Relaxed crystal structures

Si3AsP2 (P-62m), relaxed in r2SCAN+rVV10:
{"group": "P-62m", "cell": {"a": 6.161, "c": 8.445}, "sites": [["Si", "6i", 0.3409, 0, 0.1397], ["As", "2e", 0, 0, 0.27], ["P", "4h", "1/3", "2/3", 0.2575]]}

LiBa3Cu2P3 (P-62m), relaxed in r2SCAN+rVV10:
{"group": "P-62m", "cell": {"a": 7.335, "c": 4.553}, "sites": [["Li", "1a", 0, 0, 0], ["Cu", "2c", "1/3", "2/3", 0], ["P", "3f", 0.3436, 0, 0], ["Ba", "3g", 0.663, 0, 0.5]]}

BaSr2Cu3P3 (P-62m), relaxed in r2SCAN+rVV10:
{"group": "P-62m", "cell": {"a": 7.093, "c": 4.41}, "sites": [["Ba", "1b", 0, 0, 0.5], ["Sr", "2d", "1/3", "2/3", 0.5], ["Cu", "3f", 0.3358, 0, 0], ["P", "3f", 0.6616, 0, 0]]}

Li2Sr3CuP3 (P-62m), relaxed in r2SCAN+rVV10:
{"group": "P-62m", "cell": {"a": 7.28, "c": 4.253}, "sites": [["Cu", "1a", 0, 0, 0], ["Li", "2c", "1/3", "2/3", 0], ["P", "3f", 0.3255, 0, 0], ["Sr", "3g", 0.674, 0, 0.5]]}
